Relaxed structures from a DFT study of S on C's site at the triple Shockley stacking fault (5,3) on (0001) in SiC (P63mc); 4H polytype

They can include metastable forms, forms that only their symmetry keeps from distorting, and reference structures, such as a clean host or a free molecule. Many lattices were held, and may come from another functional. Learned potentials proposed many of the starting structures, and made any amorphous part.

A periodic cell with the fault and a point defect at one site (143 C, 1 S and 144 Si atoms), relaxed in r2SCAN:
288
Lattice="9.2277 -5.3276 0 0 10.6552 0 -1.538 -0.8879 30.1988" pbc="T T T"
Si 4.614 -2.664 0.012
Si 7.69 -2.664 0.011
Si 0 0 0.012
Si 3.076 0 0.012
Si 6.152 0 0.012
Si 1.538 2.664 0.012
Si 4.614 2.664 0.012
Si 7.69 2.663 0.011
Si 0.001 5.327 0.011
Si 3.077 5.327 0.012
Si 6.152 5.327 0.011
Si 1.539 7.991 0.011
C 4.614 -2.664 1.899
C 7.69 -2.664 1.899
C 0 0 1.899
C 3.076 0 1.899
C 6.152 0 1.899
C 1.538 2.663 1.899
C 4.614 2.663 1.899
C 7.69 2.663 1.899
C 0 5.327 1.899
C 3.076 5.327 1.899
C 6.152 5.327 1.899
C 1.538 7.991 1.899
Si 6.152 -3.552 2.525
Si 1.538 -0.888 2.525
Si 4.614 -0.888 2.525
Si 7.69 -0.888 2.525
Si 0 1.775 2.525
Si 3.076 1.775 2.525
Si 6.152 1.775 2.525
Si 1.538 4.439 2.525
Si 4.614 4.439 2.525
Si 7.69 4.439 2.525
Si 0 7.103 2.525
Si 3.076 7.103 2.525
C 6.151 -3.553 4.405
C 1.537 -0.889 4.406
C 4.614 -0.889 4.406
C 7.69 -0.889 4.406
C -0.001 1.775 4.406
C 3.076 1.775 4.405
C 6.152 1.775 4.406
C 1.538 4.439 4.406
C 4.613 4.439 4.406
C 7.689 4.439 4.406
C 0 7.103 4.405
C 3.075 7.103 4.406
Si 7.689 -4.441 5.039
Si 3.075 -1.776 5.039
Si 6.152 -1.777 5.039
Si 1.538 0.887 5.039
Si 4.613 0.887 5.039
Si 7.69 0.887 5.039
Si 0 3.551 5.039
Si 3.075 3.551 5.039
Si 6.151 3.551 5.039
Si 1.537 6.215 5.039
Si 4.614 6.215 5.039
Si -0.001 8.878 5.039
C 7.688 -4.441 6.926
C 3.075 -1.776 6.926
C 6.152 -1.778 6.926
C 1.537 0.887 6.926
C 4.613 0.887 6.926
C 7.69 0.886 6.926
C 0 3.55 6.926
C 3.075 3.551 6.926
C 6.15 3.55 6.926
C 1.537 6.216 6.926
C 4.613 6.216 6.926
C -0.002 8.878 6.926
Si 6.151 -3.553 7.555
Si 1.536 -0.889 7.552
Si 4.615 -0.889 7.552
Si 7.69 -0.89 7.552
Si -0.002 1.773 7.552
Si 3.075 1.775 7.554
Si 6.152 1.773 7.552
Si 1.538 4.44 7.552
Si 4.612 4.44 7.552
Si 7.687 4.438 7.552
Si -0.001 7.103 7.555
Si 3.075 7.104 7.553
C 6.151 -3.553 9.44
C 1.534 -0.889 9.433
C 4.617 -0.889 9.433
C 7.693 -0.891 9.434
C -0.003 1.772 9.433
C 3.075 1.775 9.438
C 6.153 1.772 9.433
C 1.539 4.442 9.433
C 4.612 4.442 9.433
C 7.685 4.437 9.434
C 0 7.103 9.44
C 3.075 7.106 9.434
Si 4.612 -2.662 10.066
Si 7.692 -2.664 10.065
Si -0.005 -0.003 10.057
Si 3.076 -0.009 10.056
Si 6.156 -0.003 10.057
Si 1.53 2.667 10.056
Si 4.62 2.667 10.056
Si 7.687 2.663 10.065
Si 0.001 5.324 10.066
Si 3.075 5.332 10.058
Si 6.15 5.325 10.065
Si 1.539 7.993 10.065
C -0.005 -0.004 11.941
C 3.076 -0.015 11.937
C 6.158 -0.004 11.942
C 1.526 2.671 11.937
C 4.627 2.671 11.937
C 3.075 5.334 11.942
C 4.615 -2.664 11.954
C 7.69 -2.665 11.953
C 7.69 2.663 11.954
C 0.001 5.328 11.954
C 6.152 5.328 11.954
C 1.537 7.991 11.953
Si 1.543 0.89 12.547
Si 4.609 0.891 12.547
Si 3.076 3.545 12.547
Si 7.687 -4.439 12.574
Si 3.076 -1.78 12.568
Si 6.153 -1.78 12.574
Si 7.693 0.888 12.574
Si -0.003 3.553 12.568
Si 6.156 3.553 12.569
Si 1.535 6.218 12.574
Si 4.616 6.218 12.574
Si 0 8.876 12.574
C 1.496 0.863 14.445
C 4.657 0.863 14.445
C 3.076 3.6 14.445
C 7.687 -4.441 14.469
C 3.078 -1.776 14.473
C 6.156 -1.78 14.468
C 7.695 0.887 14.468
C 0.001 3.552 14.473
C 6.152 3.551 14.474
C 1.537 6.22 14.468
C 4.617 6.219 14.468
C -0.002 8.877 14.469
Si 3.076 1.775 14.626
Si 6.153 -3.552 15.077
Si 1.53 -0.896 15.085
Si 4.626 -0.896 15.086
Si 7.682 -0.883 15.092
Si -0.01 1.772 15.085
Si 6.165 1.77 15.086
Si 7.698 4.444 15.092
Si 1.538 4.453 15.086
Si 4.616 4.453 15.086
Si 0.001 7.104 15.077
Si 3.077 7.093 15.092
S 3.076 1.775 16.933
C 6.153 -3.552 16.983
C 1.522 -0.915 16.988
C 4.633 -0.916 16.988
C 7.685 -0.885 16.991
C -0.031 1.775 16.988
C 6.185 1.776 16.989
C 7.698 4.443 16.991
C 1.524 4.469 16.988
C 4.631 4.468 16.989
C 0.001 7.103 16.983
C 3.077 7.097 16.991
Si 4.619 -2.691 17.624
Si 7.665 -2.654 17.624
Si -0.001 -0.001 17.62
Si 6.156 -0.001 17.619
Si 7.717 2.674 17.624
Si -0.02 5.345 17.624
Si 3.078 5.331 17.619
Si 6.175 5.345 17.624
Si 1.535 7.964 17.624
Si 3.079 -0.269 17.713
Si 1.307 2.8 17.713
Si 4.844 2.796 17.713
C 4.618 -2.669 19.522
C 7.685 -2.663 19.522
C 0.004 0.001 19.521
C 3.078 -0.02 19.547
C 6.152 0.001 19.521
C 1.522 2.674 19.547
C 4.632 2.674 19.548
C 7.697 2.665 19.522
C -0.002 5.333 19.523
C 3.078 5.326 19.521
C 6.157 5.332 19.522
C 1.537 7.986 19.523
Si 7.691 -0.887 20.149
Si 3.077 1.776 20.145
Si 7.692 4.44 20.15
Si 3.078 7.103 20.149
Si 6.154 -3.552 20.156
Si 1.525 -0.901 20.166
Si 4.631 -0.901 20.166
Si -0.017 1.77 20.166
Si 6.172 1.769 20.166
Si 1.536 4.46 20.166
Si 4.619 4.46 20.166
Si 0.002 7.104 20.156
C 6.153 -3.552 22.041
C 1.536 -0.89 22.043
C 4.618 -0.89 22.042
C 7.691 -0.888 22.035
C -0.002 1.774 22.043
C 3.077 1.776 22.029
C 6.157 1.774 22.043
C 1.539 4.444 22.042
C 4.615 4.444 22.043
C 7.691 4.44 22.036
C 0.001 7.104 22.041
C 3.077 7.104 22.036
Si 7.688 -4.442 22.67
Si 3.077 -1.778 22.667
Si 6.157 -1.777 22.67
Si 1.537 0.887 22.666
Si 4.617 0.887 22.666
Si 7.694 0.886 22.67
Si -0.001 3.553 22.667
Si 3.077 3.554 22.666
Si 6.155 3.553 22.667
Si 1.54 6.219 22.67
Si 4.615 6.219 22.67
Si -0.002 8.878 22.67
C 3.077 -1.776 24.548
C 1.54 0.888 24.547
C 4.614 0.888 24.547
C 0.001 3.552 24.548
C 3.077 3.551 24.547
C 6.153 3.552 24.548
C 7.69 -4.44 24.551
C 6.153 -1.776 24.55
C 7.691 0.887 24.55
C 1.539 6.216 24.55
C 4.614 6.216 24.55
C 0 8.879 24.551
Si 4.615 -2.663 25.183
Si 7.691 -2.664 25.183
Si 0.001 0 25.182
Si 3.077 0 25.181
Si 6.153 0 25.182
Si 1.539 2.664 25.181
Si 4.615 2.664 25.181
Si 7.691 2.664 25.183
Si 0.001 5.328 25.183
Si 3.077 5.328 25.182
Si 6.152 5.328 25.183
Si 1.539 7.992 25.183
C 4.615 -2.664 27.07
C 7.691 -2.664 27.07
C 0.001 0 27.069
C 3.077 0 27.068
C 6.152 0 27.069
C 1.539 2.664 27.068
C 4.615 2.664 27.069
C 7.69 2.664 27.07
C 0.001 5.327 27.07
C 3.077 5.327 27.069
C 6.153 5.328 27.07
C 1.539 7.992 27.07
Si 7.691 -4.44 27.696
Si 3.077 -1.775 27.696
Si 6.153 -1.776 27.696
Si 1.539 0.888 27.696
Si 4.615 0.888 27.696
Si 7.691 0.888 27.696
Si 0.001 3.552 27.696
Si 3.077 3.552 27.696
Si 6.153 3.552 27.696
Si 1.539 6.216 27.696
Si 4.615 6.216 27.696
Si 0.001 8.88 27.696
C 7.69 -4.44 29.577
C 3.076 -1.776 29.577
C 6.152 -1.776 29.577
C 1.539 0.888 29.577
C 4.614 0.888 29.576
C 7.69 0.888 29.577
C 0.001 3.551 29.577
C 3.076 3.551 29.577
C 6.152 3.551 29.577
C 1.539 6.215 29.577
C 4.614 6.215 29.577
C 0 8.879 29.577

A periodic cell with the fault and a point defect at one site (143 C, 1 S and 144 Si atoms), relaxed in r2SCAN:
288
Lattice="9.2277 -5.3276 0 0 10.6552 0 -1.538 -0.8879 30.1988" pbc="T T T"
Si 4.613 -2.665 0.014
Si 7.689 -2.665 0.014
Si -0.001 -0.001 0.014
Si 3.076 -0.001 0.014
Si 6.152 -0.002 0.015
Si 1.538 2.662 0.014
Si 4.614 2.662 0.015
Si 7.689 2.662 0.014
Si 0 5.326 0.014
Si 3.076 5.326 0.015
Si 6.151 5.326 0.014
Si 1.538 7.99 0.014
C 4.616 -2.664 1.902
C 7.692 -2.664 1.902
C 0.002 0 1.902
C 3.078 0 1.902
C 6.154 0 1.902
C 1.54 2.664 1.902
C 4.616 2.664 1.902
C 7.692 2.664 1.902
C 0.002 5.327 1.902
C 3.078 5.328 1.902
C 6.154 5.328 1.902
C 1.54 7.991 1.902
Si 6.154 -3.552 2.527
Si 1.54 -0.888 2.528
Si 4.616 -0.888 2.528
Si 7.692 -0.888 2.528
Si 0.002 1.776 2.528
Si 3.078 1.776 2.528
Si 6.154 1.776 2.528
Si 1.54 4.44 2.528
Si 4.616 4.44 2.528
Si 7.692 4.44 2.528
Si 0.002 7.103 2.527
Si 3.078 7.104 2.528
C 6.156 -3.551 4.409
C 1.542 -0.887 4.409
C 4.618 -0.887 4.409
C 7.694 -0.887 4.409
C 0.004 1.777 4.409
C 3.08 1.777 4.409
C 6.156 1.777 4.41
C 1.542 4.441 4.409
C 4.618 4.441 4.41
C 7.694 4.44 4.409
C 0.004 7.105 4.409
C 3.08 7.105 4.409
Si 7.694 -4.439 5.042
Si 3.08 -1.775 5.042
Si 6.156 -1.775 5.042
Si 1.542 0.889 5.042
Si 4.618 0.889 5.042
Si 7.694 0.889 5.043
Si 0.004 3.553 5.042
Si 3.08 3.553 5.042
Si 6.156 3.553 5.042
Si 1.542 6.217 5.042
Si 4.618 6.217 5.043
Si 0.004 8.88 5.042
C 7.694 -4.438 6.93
C 3.081 -1.773 6.929
C 6.158 -1.774 6.93
C 1.543 0.89 6.93
C 4.619 0.89 6.93
C 7.696 0.89 6.931
C 0.006 3.553 6.929
C 3.081 3.554 6.93
C 6.156 3.554 6.93
C 1.543 6.219 6.93
C 4.619 6.219 6.93
C 0.004 8.881 6.93
Si 6.157 -3.549 7.558
Si 1.543 -0.886 7.555
Si 4.62 -0.886 7.555
Si 7.697 -0.886 7.556
Si 0.005 1.778 7.555
Si 3.081 1.778 7.555
Si 6.158 1.778 7.555
Si 1.543 4.443 7.555
Si 4.619 4.443 7.555
Si 7.693 4.441 7.556
Si 0.005 7.106 7.558
Si 3.081 7.108 7.556
C 6.157 -3.549 9.442
C 1.542 -0.885 9.439
C 4.621 -0.885 9.437
C 7.699 -0.887 9.439
C 0.005 1.777 9.439
C 3.081 1.779 9.439
C 6.159 1.777 9.439
C 1.544 4.444 9.437
C 4.619 4.445 9.439
C 7.692 4.441 9.438
C 0.006 7.106 9.442
C 3.082 7.11 9.438
Si 4.621 -2.658 10.066
Si 7.695 -2.662 10.068
Si -0.001 -0.001 10.059
Si 3.083 0 10.059
Si 6.161 -0.001 10.059
Si 1.542 2.669 10.059
Si 4.621 2.668 10.06
Si 7.696 2.667 10.067
Si 0.008 5.331 10.066
Si 3.08 5.335 10.059
Si 6.158 5.331 10.067
Si 1.543 7.995 10.068
C -0.006 -0.003 11.945
C 3.081 -0.001 11.947
C 6.167 -0.003 11.945
C 1.539 2.669 11.948
C 4.622 2.669 11.947
C 3.081 5.342 11.944
C 4.62 -2.659 11.955
C 7.695 -2.662 11.955
C 7.694 2.666 11.956
C 0.007 5.33 11.955
C 6.156 5.33 11.956
C 1.542 7.995 11.955
Si 1.527 0.881 12.542
Si 4.634 0.884 12.538
Si 3.082 3.571 12.538
Si 7.691 -4.435 12.575
Si 3.078 -1.778 12.575
Si 6.16 -1.777 12.575
Si 7.697 0.89 12.577
Si -0.001 3.554 12.575
Si 6.157 3.555 12.574
Si 1.541 6.223 12.575
Si 4.619 6.221 12.577
Si 0.005 8.878 12.575
C 1.516 0.875 14.443
C 4.64 0.875 14.443
C 3.078 3.58 14.443
C 7.69 -4.439 14.471
C 3.077 -1.778 14.473
C 6.154 -1.775 14.471
C 7.693 0.889 14.469
C -0.001 3.554 14.473
C 6.157 3.555 14.472
C 1.539 6.217 14.471
C 4.616 6.218 14.469
C 0.001 8.879 14.471
Si 3.076 1.776 14.765
Si 6.15 -3.552 15.085
Si 1.538 -0.899 15.08
Si 4.615 -0.901 15.086
Si 7.685 -0.881 15.091
Si -0.01 1.781 15.08
Si 6.169 1.781 15.079
Si 1.527 4.448 15.086
Si 7.696 4.444 15.097
Si 4.627 4.452 15.079
Si -0.002 7.102 15.085
Si 3.079 7.096 15.091
C 6.149 -3.553 16.984
C 1.515 -0.918 16.987
C 4.629 -0.916 16.989
C 7.681 -0.886 16.992
C -0.037 1.771 16.987
S 3.074 1.774 16.969
C 6.182 1.771 16.986
C 7.692 4.441 16.994
C 1.521 4.467 16.989
C 4.625 4.468 16.986
C -0.003 7.102 16.984
C 3.073 7.094 16.992
Si 4.617 -2.697 17.624
Si 7.654 -2.657 17.627
Si -0.011 -0.006 17.63
Si 6.152 -0.006 17.63
Si 7.716 2.67 17.623
Si -0.027 5.347 17.623
Si 3.071 5.33 17.63
Si 6.171 5.347 17.623
Si 1.526 7.957 17.627
Si 3.07 -0.28 17.715
Si 1.293 2.799 17.715
Si 4.852 2.801 17.716
C 4.605 -2.675 19.523
C 7.674 -2.669 19.524
C -0.008 -0.005 19.526
C 3.064 -0.028 19.547
C 6.14 -0.005 19.526
C 1.508 2.667 19.547
C 4.622 2.668 19.546
C 7.684 2.658 19.522
C -0.014 5.325 19.522
C 3.066 5.32 19.525
C 6.143 5.325 19.522
C 1.526 7.98 19.524
Si 3.067 1.77 20.148
Si 6.142 -3.557 20.158
Si 1.511 -0.908 20.171
Si 4.621 -0.907 20.171
Si 7.68 -0.894 20.155
Si -0.031 1.762 20.171
Si 6.162 1.763 20.171
Si 7.68 4.434 20.154
Si 1.526 4.455 20.171
Si 4.607 4.454 20.171
Si -0.01 7.097 20.158
Si 3.066 7.098 20.155
C 6.144 -3.557 22.042
C 1.528 -0.895 22.046
C 4.609 -0.895 22.045
C 7.683 -0.893 22.039
C -0.01 1.77 22.046
C 3.068 1.771 22.027
C 6.148 1.77 22.046
C 1.53 4.438 22.045
C 4.608 4.439 22.046
C 7.682 4.435 22.038
C -0.008 7.098 22.042
C 3.069 7.099 22.039
Si 7.679 -4.447 22.672
Si 3.069 -1.782 22.672
Si 6.147 -1.782 22.672
Si 1.53 0.882 22.669
Si 4.608 0.882 22.667
Si 7.686 0.881 22.674
Si -0.008 3.548 22.672
Si 3.068 3.548 22.667
Si 6.147 3.549 22.672
Si 1.53 6.214 22.672
Si 4.607 6.215 22.674
Si -0.012 8.872 22.672
C 1.534 0.884 24.55
C 4.608 0.884 24.548
C 3.071 3.547 24.549
C 7.684 -4.444 24.553
C 3.07 -1.78 24.552
C 6.147 -1.781 24.552
C 7.685 0.883 24.554
C -0.005 3.547 24.552
C 6.147 3.548 24.552
C 1.532 6.212 24.553
C 4.608 6.212 24.554
C -0.006 8.875 24.552
Si 4.609 -2.667 25.185
Si 7.685 -2.668 25.186
Si -0.004 -0.004 25.184
Si 3.071 -0.004 25.183
Si 6.147 -0.004 25.185
Si 1.533 2.66 25.183
Si 4.609 2.66 25.184
Si 7.684 2.659 25.185
Si -0.005 5.323 25.185
Si 3.071 5.324 25.185
Si 6.146 5.324 25.185
Si 1.533 7.988 25.186
C 4.611 -2.666 27.072
C 7.688 -2.667 27.073
C -0.002 -0.002 27.072
C 3.074 -0.002 27.071
C 6.149 -0.003 27.072
C 1.536 2.661 27.071
C 4.611 2.661 27.071
C 7.687 2.661 27.073
C -0.003 5.325 27.073
C 3.073 5.325 27.072
C 6.149 5.325 27.073
C 1.535 7.989 27.073
Si 7.688 -4.443 27.698
Si 3.074 -1.778 27.698
Si 6.149 -1.779 27.698
Si 1.536 0.886 27.698
Si 4.611 0.886 27.698
Si 7.687 0.886 27.699
Si -0.002 3.549 27.698
Si 3.074 3.549 27.698
Si 6.149 3.549 27.699
Si 1.535 6.213 27.698
Si 4.612 6.213 27.698
Si -0.003 8.877 27.698
C 7.689 -4.441 29.58
C 3.075 -1.777 29.58
C 6.151 -1.777 29.58
C 1.538 0.886 29.58
C 4.613 0.886 29.58
C 7.689 0.886 29.58
C 0 3.55 29.58
C 3.075 3.55 29.58
C 6.151 3.55 29.58
C 1.537 6.214 29.58
C 4.613 6.214 29.58
C -0.001 8.878 29.58

A periodic cell with the fault and a point defect at one site (143 C, 1 S and 144 Si atoms), relaxed in r2SCAN:
288
Lattice="9.2277 -5.3276 0 0 10.6552 0 -1.538 -0.8879 30.1988" pbc="T T T"
Si 4.616 -2.664 0.009
Si 7.692 -2.664 0.009
Si 0.002 0 0.009
Si 3.078 0 0.009
Si 6.154 0 0.009
Si 1.54 2.663 0.009
Si 4.616 2.663 0.009
Si 7.692 2.663 0.009
Si 0.002 5.327 0.009
Si 3.078 5.327 0.009
Si 6.154 5.327 0.009
Si 1.54 7.991 0.009
C 4.618 -2.663 1.898
C 7.694 -2.663 1.899
C 0.004 0.001 1.899
C 3.08 0.001 1.899
C 6.156 0.001 1.898
C 1.542 2.665 1.899
C 4.618 2.665 1.899
C 7.694 2.665 1.898
C 0.004 5.329 1.899
C 3.08 5.329 1.898
C 6.156 5.329 1.898
C 1.542 7.992 1.899
Si 6.156 -3.551 2.523
Si 1.542 -0.887 2.523
Si 4.618 -0.887 2.523
Si 7.694 -0.887 2.523
Si 0.004 1.777 2.523
Si 3.08 1.777 2.523
Si 6.156 1.777 2.523
Si 1.542 4.441 2.523
Si 4.618 4.441 2.523
Si 7.694 4.44 2.523
Si 0.004 7.104 2.523
Si 3.08 7.104 2.523
C 6.157 -3.551 4.407
C 1.543 -0.887 4.407
C 4.62 -0.887 4.407
C 7.695 -0.886 4.406
C 0.005 1.777 4.406
C 3.082 1.777 4.407
C 6.157 1.777 4.406
C 1.543 4.442 4.406
C 4.619 4.442 4.406
C 7.695 4.441 4.406
C 0.005 7.105 4.407
C 3.082 7.105 4.406
Si 7.695 -4.438 5.038
Si 3.082 -1.775 5.037
Si 6.159 -1.775 5.038
Si 1.543 0.889 5.037
Si 4.62 0.889 5.038
Si 7.695 0.89 5.039
Si 0.005 3.554 5.037
Si 3.082 3.554 5.038
Si 6.156 3.553 5.037
Si 1.544 6.219 5.038
Si 4.619 6.217 5.039
Si 0.005 8.881 5.038
C 7.695 -4.439 6.928
C 3.084 -1.774 6.927
C 6.161 -1.775 6.927
C 1.544 0.89 6.928
C 4.622 0.889 6.928
C 7.696 0.89 6.93
C 0.007 3.555 6.927
C 3.082 3.556 6.927
C 6.155 3.552 6.927
C 1.545 6.221 6.927
C 4.62 6.218 6.93
C 0.005 8.881 6.928
Si 1.545 -0.888 7.548
Si 4.624 -0.889 7.548
Si 0.005 1.78 7.548
Si 3.084 1.779 7.547
Si 1.544 4.446 7.548
Si 7.691 4.439 7.548
Si 6.158 -3.55 7.555
Si 7.698 -0.886 7.555
Si 6.159 1.778 7.556
Si 4.621 4.442 7.555
Si 0.006 7.106 7.555
Si 3.083 7.107 7.556
C 6.159 -3.551 9.441
C 1.545 -0.889 9.436
C 4.63 -0.891 9.432
C 7.698 -0.886 9.442
C 0.004 1.78 9.436
C 3.085 1.779 9.434
C 6.158 1.777 9.442
C 4.62 4.442 9.442
C 7.686 4.436 9.432
C 1.545 4.453 9.432
C 0.006 7.106 9.441
C 3.083 7.107 9.442
Si -0.009 -0.007 10.035
Si 3.098 -0.005 10.032
Si 1.547 2.682 10.032
Si 4.624 -2.665 10.067
Si 7.691 -2.661 10.066
Si 6.161 0.002 10.069
Si 4.621 2.666 10.066
Si 7.697 2.662 10.067
Si 0.006 5.334 10.067
Si 3.083 5.332 10.069
Si 6.156 5.332 10.067
Si 1.542 7.989 10.066
C -0.015 -0.011 11.933
C 3.102 -0.01 11.933
C 1.544 2.689 11.933
C 4.619 -2.664 11.958
C 7.691 -2.661 11.959
C 6.158 0.001 11.957
C 4.622 2.667 11.958
C 7.695 2.663 11.958
C 0.005 5.329 11.958
C 3.082 5.329 11.957
C 6.156 5.33 11.958
C 1.542 7.988 11.959
Si 1.541 0.888 12.288
Si 7.684 -4.433 12.575
Si 3.079 -1.791 12.579
Si 6.151 -1.769 12.584
Si 4.635 0.895 12.574
Si 7.691 0.886 12.581
Si -0.009 3.559 12.579
Si 3.095 3.563 12.574
Si 6.162 3.555 12.588
Si 1.545 6.208 12.584
Si 4.615 6.214 12.581
Si 0.005 8.868 12.575
C 7.656 -4.446 14.475
C 3.097 -1.804 14.475
C 6.147 -1.774 14.477
S 1.541 0.888 14.48
C 4.65 0.883 14.473
C 7.692 0.886 14.473
C -0.012 3.581 14.475
C 3.091 3.582 14.473
C 6.159 3.554 14.477
C 1.539 6.207 14.477
C 4.615 6.214 14.474
C -0.02 8.85 14.475
Si 6.12 -3.543 15.114
Si 4.618 -0.895 15.112
Si 7.669 -0.87 15.108
Si 6.184 1.787 15.108
Si 1.536 4.443 15.112
Si 7.68 4.432 15.113
Si 4.642 4.458 15.108
Si -0.006 7.069 15.114
Si 3.083 7.073 15.108
Si 1.539 -1.173 15.203
Si -0.245 1.916 15.203
Si 3.325 1.917 15.207
C 6.144 -3.553 17.001
C 1.534 -0.908 17.027
C 4.612 -0.892 16.998
C 7.682 -0.888 16.999
C -0.017 1.779 17.027
C 3.088 1.781 17.027
C 6.155 1.774 16.999
C 1.536 4.437 16.998
C 4.616 4.44 16.999
C 7.687 4.436 16.998
C -0.003 7.094 17.001
C 3.074 7.094 16.999
Si 4.607 -2.671 17.632
Si -0.015 -0.011 17.639
Si 3.084 -0.009 17.634
Si 6.149 0.001 17.635
Si 1.536 2.672 17.634
Si 7.691 2.656 17.632
Si -0.007 5.322 17.632
Si 3.077 5.321 17.635
Si 6.148 5.329 17.632
Si 7.66 -2.654 17.653
Si 4.635 2.674 17.653
Si 1.534 7.957 17.653
C 4.605 -2.669 19.525
C 7.679 -2.666 19.535
C -0.005 -0.005 19.524
C 3.07 -0.006 19.522
C 6.145 -0.004 19.526
C 1.532 2.658 19.522
C 4.614 2.662 19.534
C 7.686 2.659 19.525
C -0.007 5.319 19.525
C 3.071 5.32 19.526
C 6.148 5.323 19.525
C 1.532 7.98 19.535
Si 3.072 1.771 20.15
Si 6.142 -3.557 20.154
Si 1.533 -0.895 20.151
Si 4.609 -0.894 20.151
Si 7.683 -0.89 20.155
Si -0.006 1.772 20.151
Si 6.151 1.771 20.155
Si 1.533 4.435 20.151
Si 4.611 4.438 20.155
Si 7.684 4.434 20.151
Si -0.007 7.095 20.154
Si 3.072 7.095 20.155
C 6.147 -3.556 22.037
C 1.535 -0.892 22.035
C 4.61 -0.892 22.035
C 7.686 -0.891 22.039
C -0.004 1.772 22.035
C 3.072 1.772 22.034
C 6.15 1.772 22.038
C 1.534 4.435 22.035
C 4.611 4.437 22.038
C 7.687 4.436 22.036
C -0.004 7.098 22.037
C 3.073 7.098 22.038
Si 7.686 -4.444 22.662
Si 3.073 -1.78 22.663
Si 6.148 -1.78 22.663
Si 1.535 0.884 22.662
Si 4.611 0.884 22.662
Si 7.687 0.884 22.666
Si -0.003 3.548 22.663
Si 3.073 3.548 22.662
Si 6.149 3.548 22.664
Si 1.534 6.211 22.663
Si 4.611 6.212 22.666
Si -0.003 8.875 22.662
C 7.688 -4.443 24.546
C 3.074 -1.779 24.547
C 6.15 -1.779 24.547
C 1.536 0.885 24.546
C 4.612 0.885 24.546
C 7.688 0.885 24.549
C -0.002 3.549 24.547
C 3.074 3.549 24.546
C 6.15 3.549 24.548
C 1.536 6.212 24.547
C 4.612 6.213 24.549
C -0.002 8.876 24.546
Si 4.612 -2.666 25.178
Si 7.688 -2.667 25.178
Si -0.001 -0.003 25.178
Si 3.074 -0.003 25.178
Si 6.15 -0.003 25.178
Si 1.537 2.661 25.178
Si 4.613 2.661 25.178
Si 7.689 2.661 25.179
Si -0.001 5.325 25.178
Si 3.074 5.325 25.178
Si 6.151 5.325 25.178
Si 1.537 7.989 25.178
C 4.614 -2.665 27.068
C 7.69 -2.665 27.068
C 0 -0.002 27.068
C 3.076 -0.001 27.068
C 6.152 -0.002 27.068
C 1.538 2.662 27.068
C 4.614 2.662 27.068
C 7.69 2.662 27.068
C 0 5.326 27.068
C 3.076 5.326 27.068
C 6.152 5.326 27.068
C 1.538 7.99 27.068
Si 7.69 -4.441 27.693
Si 3.076 -1.777 27.692
Si 6.152 -1.777 27.692
Si 1.538 0.886 27.692
Si 4.614 0.887 27.692
Si 7.69 0.886 27.692
Si 0 3.55 27.692
Si 3.076 3.55 27.692
Si 6.152 3.55 27.692
Si 1.538 6.214 27.692
Si 4.614 6.214 27.692
Si 0.001 8.878 27.693
C 7.692 -4.44 29.576
C 3.078 -1.776 29.576
C 6.154 -1.776 29.576
C 1.54 0.887 29.576
C 4.616 0.887 29.576
C 7.692 0.887 29.576
C 0.002 3.551 29.576
C 3.078 3.551 29.576
C 6.154 3.551 29.576
C 1.54 6.215 29.576
C 4.616 6.215 29.576
C 0.002 8.879 29.576
